Relaxed structures from a DFT study of MeOH adsorbed on amorphous Al2O3 with 7.2 OH per nm²

They can include metastable forms and reference structures, such as a clean host or a free molecule. Learned potentials proposed many of the starting structures, and made any amorphous part.

A slab (Al36CH18O62), relaxed in r2SCAN+rVV10 with the first 52 atoms held:
117
Lattice="10.3634 0 0 -0.0736 10.699 0 0 0 29" pbc="T T F"
H 0.559 4.656 5
H 9.607 0.713 5.199
H 5.632 10.403 5.731
O 0.467 5.129 5.829
O 9.748 10.666 5.761
H 9.216 6.821 6.071
O 5.081 10.394 6.52
H 5.85 3.325 6.611
H 1.074 0.032 6.696
O 8.667 6.339 6.703
O 9.895 2.857 6.856
O 7.309 9.059 6.923
O 7.394 1.112 7.008
O 5.21 2.731 7.013
O 2.407 3.369 7.13
Al 9.449 4.684 7.081
Al 1.776 5.05 7.104
O 2.843 6.349 7.106
Al 8.641 10.293 7.097
O 1.708 0.529 7.281
Al 1.059 2.227 7.485
Al 5.694 1.061 7.626
O 7.882 4.029 7.639
O 9.609 8.793 7.656
Al 8.473 2.212 7.85
Al 5.698 9.097 7.78
Al 8.071 7.673 7.858
O 3.776 9.044 8.201
Al 3.864 3.176 8.336
O 0.419 4.942 8.326
O 9.387 0.712 8.424
Al 3.141 7.388 8.432
O 4.031 1.361 8.509
O 6.329 7.542 8.528
Al 2.936 10.63 8.5
O 5.972 10.427 8.972
Al 6.879 4.149 9.114
O 0.801 2.328 9.245
O 5.134 4.168 9.174
Al 10.305 8.272 9.16
O 1.593 7.613 9.329
O 9.011 7.104 9.36
O 7.605 2.534 9.503
O 2.728 4.054 9.619
Al 0.226 0.58 9.739
O 4.096 6.629 9.674
Al 0.954 4.024 9.782
O 1.936 10.629 9.955
O 7.274 5.504 10.122
Al 5.875 6.843 10.183
O 9.971 9.604 10.252
Al 4.009 4.947 10.604
Al 5.894 10.121 10.644
Al 8.884 5.94 10.721
O 10.048 4.544 10.956
Al 8.025 1.818 11.086
Al 1.992 7.265 11.079
O 9.752 1.329 11.21
O 6.374 8.446 11.199
O 4.394 10.535 11.502
O 6.894 0.559 11.578
O 2.479 5.648 11.568
O 5.237 5.968 11.615
O 0.27 7.424 11.66
Al 2.558 10.393 11.683
O 4.52 3.557 11.754
Al 10.096 9.126 11.897
O 2.746 8.53 12.052
O 7.665 3.122 12.192
O 2.31 1.429 12.323
O 8.605 5.934 12.541
O 0.888 10.221 12.529
Al 0.41 1.203 12.703
Al 3.502 2.587 12.825
Al 6.025 3.333 12.762
Al 9.62 4.361 12.817
Al 7.068 8.482 12.88
Al 5.353 0.229 13.045
O 8.816 8.637 12.963
Al 2.267 5.349 13.309
Al 5.151 6.132 13.316
O 0.287 2.905 13.368
Al 9.965 7.02 13.436
O 5.081 1.91 13.491
O 0.546 5.488 13.528
H 1.232 3.254 13.656
O 2.626 3.73 13.8
O 6.49 7.142 13.839
O 6.624 9.981 13.79
O 9.41 0.905 13.913
O 6.02 4.688 13.905
O 3.509 6.554 13.875
Al 2.862 8.32 13.917
O 3.894 9.976 13.908
O 1.012 8.023 14.152
Al 7.623 5.637 14.317
O 8.659 4.126 14.378
Al 8.062 10.629 14.637
Al 9.196 2.495 14.849
H 3.903 10.025 14.881
O 8.94 6.799 14.951
H 0.92 8.195 15.098
H 8.661 7.658 15.335
O 7.635 1.538 15.379
O 2.996 8.57 15.695
O 8.492 9.431 15.823
H 6.291 4.734 16.073
H 7.131 1.664 16.182
O 6.942 5.443 16.164
H 3.27 7.825 16.228
O 10.071 2.481 16.338
H 0.491 3.021 16.432
H 9.128 9.694 16.491
H 8.438 4.324 17.117
C 7.815 5.203 17.293
H 8.446 6.081 17.378
H 7.208 5.089 18.19

A slab (Al36CH18O62), relaxed in r2SCAN+rVV10 with the first 52 atoms held:
117
Lattice="10.3634 0 0 -0.0736 10.699 0 0 0 29" pbc="T T F"
H 0.559 4.656 5
H 9.607 0.713 5.199
H 5.632 10.403 5.731
O 0.467 5.129 5.829
O 9.748 10.666 5.761
H 9.216 6.821 6.071
O 5.081 10.394 6.52
H 5.85 3.325 6.611
H 1.074 0.032 6.696
O 8.667 6.339 6.703
O 9.895 2.857 6.856
O 7.309 9.059 6.923
O 7.394 1.112 7.008
O 5.21 2.731 7.013
O 2.407 3.369 7.13
Al 9.449 4.684 7.081
Al 1.776 5.05 7.104
O 2.843 6.349 7.106
Al 8.641 10.293 7.097
O 1.708 0.529 7.281
Al 1.059 2.227 7.485
Al 5.694 1.061 7.626
O 7.882 4.029 7.639
O 9.609 8.793 7.656
Al 8.473 2.212 7.85
Al 5.698 9.097 7.78
Al 8.071 7.673 7.858
O 3.776 9.044 8.201
Al 3.864 3.176 8.336
O 0.419 4.942 8.326
O 9.387 0.712 8.424
Al 3.141 7.388 8.432
O 4.031 1.361 8.509
O 6.329 7.542 8.528
Al 2.936 10.63 8.5
O 5.972 10.427 8.972
Al 6.879 4.149 9.114
O 0.801 2.328 9.245
O 5.134 4.168 9.174
Al 10.305 8.272 9.16
O 1.593 7.613 9.329
O 9.011 7.104 9.36
O 7.605 2.534 9.503
O 2.728 4.054 9.619
Al 0.226 0.58 9.739
O 4.096 6.629 9.674
Al 0.954 4.024 9.782
O 1.936 10.629 9.955
O 7.274 5.504 10.122
Al 5.875 6.843 10.183
O 9.971 9.604 10.252
Al 4.009 4.947 10.604
Al 5.895 10.121 10.643
Al 8.885 5.941 10.72
O 10.045 4.545 10.953
Al 8.027 1.82 11.087
Al 1.993 7.265 11.078
O 9.75 1.324 11.213
O 6.376 8.447 11.199
O 4.393 10.532 11.499
O 6.887 0.565 11.578
O 2.478 5.646 11.563
O 5.236 5.972 11.613
O 0.268 7.421 11.655
Al 2.557 10.394 11.685
O 4.524 3.557 11.756
Al 10.098 9.123 11.897
O 2.745 8.529 12.057
O 7.674 3.126 12.196
O 2.314 1.427 12.329
O 8.6 5.936 12.541
O 0.886 10.222 12.53
Al 0.406 1.202 12.711
Al 3.504 2.589 12.83
Al 6.031 3.337 12.765
Al 9.61 4.36 12.815
Al 7.068 8.481 12.88
Al 5.355 0.233 13.035
O 8.816 8.633 12.965
Al 2.265 5.343 13.303
Al 5.146 6.132 13.311
O 0.282 2.912 13.35
Al 9.961 7.014 13.431
O 5.086 1.91 13.495
O 0.546 5.49 13.524
H 1.217 3.254 13.652
O 2.632 3.732 13.803
O 6.48 7.149 13.848
O 6.621 9.982 13.784
O 9.42 0.904 13.934
O 6.027 4.697 13.896
O 3.501 6.552 13.869
Al 2.864 8.321 13.924
O 3.891 9.981 13.907
O 1.004 8.031 14.15
Al 7.604 5.62 14.321
O 8.663 4.138 14.389
Al 8.047 10.646 14.636
Al 9.19 2.506 14.868
H 3.893 10.083 14.873
O 8.941 6.804 14.955
H 0.808 8.399 15.019
H 8.668 7.681 15.302
O 7.629 1.554 15.358
O 3.056 8.577 15.689
O 8.477 9.43 15.813
H 6.93 1.814 15.956
H 5.008 5.343 16.203
O 7.031 5.579 16.226
O 10.132 2.453 16.309
H 2.855 7.847 16.273
H 0.46 3.099 16.447
H 5.534 7.037 16.406
H 9.03 9.72 16.541
C 5.726 6 16.687
H 7.723 6.042 16.715
H 5.673 5.872 17.767

A slab (Al36CH18O62), relaxed in r2SCAN+rVV10 with the first 52 atoms held:
117
Lattice="10.3634 0 0 -0.0736 10.699 0 0 0 29" pbc="T T F"
H 0.559 4.656 5
H 9.607 0.713 5.199
H 5.632 10.403 5.731
O 0.467 5.129 5.829
O 9.748 10.666 5.761
H 9.216 6.821 6.071
O 5.081 10.394 6.52
H 5.85 3.325 6.611
H 1.074 0.032 6.696
O 8.667 6.339 6.703
O 9.895 2.857 6.856
O 7.309 9.059 6.923
O 7.394 1.112 7.008
O 5.21 2.731 7.013
O 2.407 3.369 7.13
Al 9.449 4.684 7.081
Al 1.776 5.05 7.104
O 2.843 6.349 7.106
Al 8.641 10.293 7.097
O 1.708 0.529 7.281
Al 1.059 2.227 7.485
Al 5.694 1.061 7.626
O 7.882 4.029 7.639
O 9.609 8.793 7.656
Al 8.473 2.212 7.85
Al 5.698 9.097 7.78
Al 8.071 7.673 7.858
O 3.776 9.044 8.201
Al 3.864 3.176 8.336
O 0.419 4.942 8.326
O 9.387 0.712 8.424
Al 3.141 7.388 8.432
O 4.031 1.361 8.509
O 6.329 7.542 8.528
Al 2.936 10.63 8.5
O 5.972 10.427 8.972
Al 6.879 4.149 9.114
O 0.801 2.328 9.245
O 5.134 4.168 9.174
Al 10.305 8.272 9.16
O 1.593 7.613 9.329
O 9.011 7.104 9.36
O 7.605 2.534 9.503
O 2.728 4.054 9.619
Al 0.226 0.58 9.739
O 4.096 6.629 9.674
Al 0.954 4.024 9.782
O 1.936 10.629 9.955
O 7.274 5.504 10.122
Al 5.875 6.843 10.183
O 9.971 9.604 10.252
Al 4.009 4.947 10.604
Al 5.895 10.121 10.643
Al 8.885 5.941 10.72
O 10.045 4.545 10.953
Al 8.027 1.82 11.087
Al 1.993 7.265 11.078
O 9.75 1.324 11.214
O 6.376 8.447 11.199
O 4.393 10.533 11.499
O 6.888 0.565 11.578
O 2.478 5.646 11.563
O 5.236 5.972 11.613
O 0.269 7.421 11.655
Al 2.557 10.395 11.685
O 4.525 3.558 11.756
Al 10.098 9.124 11.897
O 2.746 8.53 12.057
O 7.675 3.126 12.196
O 2.314 1.428 12.329
O 8.6 5.936 12.541
O 0.887 10.222 12.53
Al 0.407 1.202 12.711
Al 3.505 2.589 12.83
Al 6.031 3.337 12.765
Al 9.611 4.36 12.815
Al 7.068 8.481 12.88
Al 5.355 0.233 13.035
O 8.817 8.633 12.964
Al 2.266 5.343 13.303
Al 5.146 6.132 13.311
O 0.282 2.912 13.35
Al 9.963 7.014 13.431
O 5.087 1.911 13.496
O 0.547 5.49 13.524
H 1.218 3.254 13.652
O 2.633 3.732 13.803
O 6.481 7.149 13.848
O 6.621 9.982 13.785
O 9.42 0.904 13.935
O 6.028 4.698 13.897
O 3.502 6.552 13.87
Al 2.866 8.322 13.923
O 3.891 9.983 13.907
O 1.005 8.031 14.15
Al 7.605 5.62 14.32
O 8.664 4.139 14.389
Al 8.047 10.647 14.636
Al 9.19 2.506 14.868
H 3.893 10.083 14.873
O 8.943 6.805 14.954
H 0.812 8.392 15.023
H 8.669 7.682 15.301
O 7.629 1.555 15.357
O 3.059 8.576 15.689
O 8.476 9.431 15.813
H 6.928 1.817 15.951
H 5.011 5.391 16.209
O 7.038 5.578 16.227
O 10.132 2.453 16.309
H 2.87 7.843 16.273
H 0.465 3.094 16.445
H 5.578 7.072 16.411
H 9.033 9.719 16.539
C 5.745 6.031 16.691
H 7.742 6.028 16.71
H 5.692 5.903 17.771

A slab (Al36CH18O62), relaxed in r2SCAN+rVV10 with the first 52 atoms held:
117
Lattice="10.3634 0 0 -0.0736 10.699 0 0 0 29" pbc="T T F"
H 0.559 4.656 5
H 9.607 0.713 5.199
H 5.632 10.403 5.731
O 0.467 5.129 5.829
O 9.748 10.666 5.761
H 9.216 6.821 6.071
O 5.081 10.394 6.52
H 5.85 3.325 6.611
H 1.074 0.032 6.696
O 8.667 6.339 6.703
O 9.895 2.857 6.856
O 7.309 9.059 6.923
O 7.394 1.112 7.008
O 5.21 2.731 7.013
O 2.407 3.369 7.13
Al 9.449 4.684 7.081
Al 1.776 5.05 7.104
O 2.843 6.349 7.106
Al 8.641 10.293 7.097
O 1.708 0.529 7.281
Al 1.059 2.227 7.485
Al 5.694 1.061 7.626
O 7.882 4.029 7.639
O 9.609 8.793 7.656
Al 8.473 2.212 7.85
Al 5.698 9.097 7.78
Al 8.071 7.673 7.858
O 3.776 9.044 8.201
Al 3.864 3.176 8.336
O 0.419 4.942 8.326
O 9.387 0.712 8.424
Al 3.141 7.388 8.432
O 4.031 1.361 8.509
O 6.329 7.542 8.528
Al 2.936 10.63 8.5
O 5.972 10.427 8.972
Al 6.879 4.149 9.114
O 0.801 2.328 9.245
O 5.134 4.168 9.174
Al 10.305 8.272 9.16
O 1.593 7.613 9.329
O 9.011 7.104 9.36
O 7.605 2.534 9.503
O 2.728 4.054 9.619
Al 0.226 0.58 9.739
O 4.096 6.629 9.674
Al 0.954 4.024 9.782
O 1.936 10.629 9.955
O 7.274 5.504 10.122
Al 5.875 6.843 10.183
O 9.971 9.604 10.252
Al 4.009 4.947 10.604
Al 5.894 10.121 10.643
Al 8.884 5.94 10.721
O 10.045 4.547 10.954
Al 8.026 1.82 11.087
Al 1.993 7.266 11.08
O 9.75 1.326 11.21
O 6.375 8.446 11.198
O 4.393 10.531 11.501
O 6.89 0.562 11.579
O 2.479 5.648 11.565
O 5.239 5.967 11.611
O 0.27 7.425 11.66
Al 2.556 10.395 11.687
O 4.523 3.556 11.752
Al 10.097 9.127 11.898
O 2.746 8.53 12.06
O 7.67 3.125 12.195
O 2.31 1.429 12.323
O 8.602 5.938 12.543
O 0.885 10.225 12.532
Al 0.406 1.206 12.708
Al 3.501 2.589 12.826
Al 6.027 3.331 12.762
Al 9.613 4.363 12.818
Al 7.068 8.482 12.878
Al 5.352 0.231 13.04
O 8.816 8.64 12.965
Al 2.266 5.344 13.305
Al 5.148 6.13 13.308
O 0.281 2.914 13.351
Al 9.964 7.019 13.435
O 5.08 1.909 13.491
O 0.547 5.493 13.527
H 1.216 3.255 13.657
O 2.633 3.733 13.801
O 6.48 7.147 13.84
O 6.619 9.978 13.789
O 9.408 0.912 13.921
O 6.019 4.688 13.902
O 3.506 6.55 13.872
Al 2.869 8.321 13.927
O 3.885 9.986 13.91
O 1.01 8.031 14.158
Al 7.622 5.638 14.333
O 8.657 4.137 14.39
Al 8.051 10.642 14.632
Al 9.184 2.504 14.866
H 3.889 10.085 14.877
O 8.936 6.808 14.953
H 0.831 8.354 15.049
H 8.677 7.674 15.329
O 7.617 1.547 15.358
O 3.071 8.568 15.692
O 8.495 9.445 15.821
H 6.049 5.017 16.01
H 7.045 1.73 16.102
O 6.854 5.531 16.165
O 10.127 2.428 16.303
H 2.918 7.824 16.273
H 0.336 3.158 16.535
H 5.886 7.368 16.458
H 9.094 9.739 16.511
C 6.557 6.686 16.984
H 7.503 7.182 17.177
H 6.119 6.349 17.922

A slab (Al36CH18O62), relaxed in r2SCAN+rVV10 with the first 52 atoms held:
117
Lattice="10.3634 0 0 -0.0736 10.699 0 0 0 29" pbc="T T F"
H 0.559 4.656 5
H 9.607 0.713 5.199
H 5.632 10.403 5.731
O 0.467 5.129 5.829
O 9.748 10.666 5.761
H 9.216 6.821 6.071
O 5.081 10.394 6.52
H 5.85 3.325 6.611
H 1.074 0.032 6.696
O 8.667 6.339 6.703
O 9.895 2.857 6.856
O 7.309 9.059 6.923
O 7.394 1.112 7.008
O 5.21 2.731 7.013
O 2.407 3.369 7.13
Al 9.449 4.684 7.081
Al 1.776 5.05 7.104
O 2.843 6.349 7.106
Al 8.641 10.293 7.097
O 1.708 0.529 7.281
Al 1.059 2.227 7.485
Al 5.694 1.061 7.626
O 7.882 4.029 7.639
O 9.609 8.793 7.656
Al 8.473 2.212 7.85
Al 5.698 9.097 7.78
Al 8.071 7.673 7.858
O 3.776 9.044 8.201
Al 3.864 3.176 8.336
O 0.419 4.942 8.326
O 9.387 0.712 8.424
Al 3.141 7.388 8.432
O 4.031 1.361 8.509
O 6.329 7.542 8.528
Al 2.936 10.63 8.5
O 5.972 10.427 8.972
Al 6.879 4.149 9.114
O 0.801 2.328 9.245
O 5.134 4.168 9.174
Al 10.305 8.272 9.16
O 1.593 7.613 9.329
O 9.011 7.104 9.36
O 7.605 2.534 9.503
O 2.728 4.054 9.619
Al 0.226 0.58 9.739
O 4.096 6.629 9.674
Al 0.954 4.024 9.782
O 1.936 10.629 9.955
O 7.274 5.504 10.122
Al 5.875 6.843 10.183
O 9.971 9.604 10.252
Al 4.009 4.947 10.604
Al 5.903 10.123 10.641
Al 8.89 5.933 10.698
O 10.055 4.549 10.955
Al 8.021 1.816 11.084
Al 1.985 7.269 11.084
O 9.75 1.332 11.212
O 6.372 8.44 11.183
O 4.395 10.53 11.481
O 6.925 0.536 11.566
O 2.471 5.648 11.569
O 5.233 5.968 11.62
O 0.263 7.431 11.674
Al 2.557 10.391 11.706
O 4.511 3.568 11.768
Al 10.085 9.133 11.899
O 2.734 8.525 12.067
O 7.63 3.117 12.183
O 2.298 1.435 12.317
O 8.611 5.932 12.51
O 0.873 10.226 12.54
Al 0.396 1.208 12.712
Al 3.482 2.594 12.826
Al 6.007 3.321 12.779
Al 9.672 4.365 12.811
Al 7.049 8.497 12.861
O 8.801 8.637 12.969
Al 5.283 0.209 13.055
O 0.295 2.917 13.341
Al 2.264 5.357 13.312
Al 5.122 6.131 13.323
O 5.054 1.9 13.49
O 0.545 5.516 13.541
Al 9.957 7.044 13.46
H 1.229 3.25 13.667
O 2.626 3.744 13.805
O 6.483 7.136 13.802
O 6.566 9.97 13.77
O 9.395 0.918 13.935
O 6.041 4.706 13.916
O 3.489 6.57 13.879
Al 2.848 8.351 13.945
O 3.758 10.034 13.875
Al 7.634 5.63 14.088
O 0.98 8.056 14.189
O 8.646 4.141 14.342
Al 8.01 10.639 14.615
H 3.695 10.436 14.799
Al 9.119 2.504 14.856
O 8.849 6.744 14.939
H 0.814 8.336 15.097
O 7.553 1.545 15.307
H 8.559 7.591 15.338
H 1.618 0.463 15.65
O 3.016 8.484 15.741
O 8.467 9.412 15.76
H 6.816 1.77 15.878
H 2.534 1.963 15.907
H 3.016 7.656 16.223
O 3.606 0.258 16.291
C 2.358 0.958 16.291
O 10.075 2.49 16.286
H 3.342 9.998 16.443
H 0.048 3.319 16.623
H 8.79 9.678 16.622
H 1.941 1.034 17.296
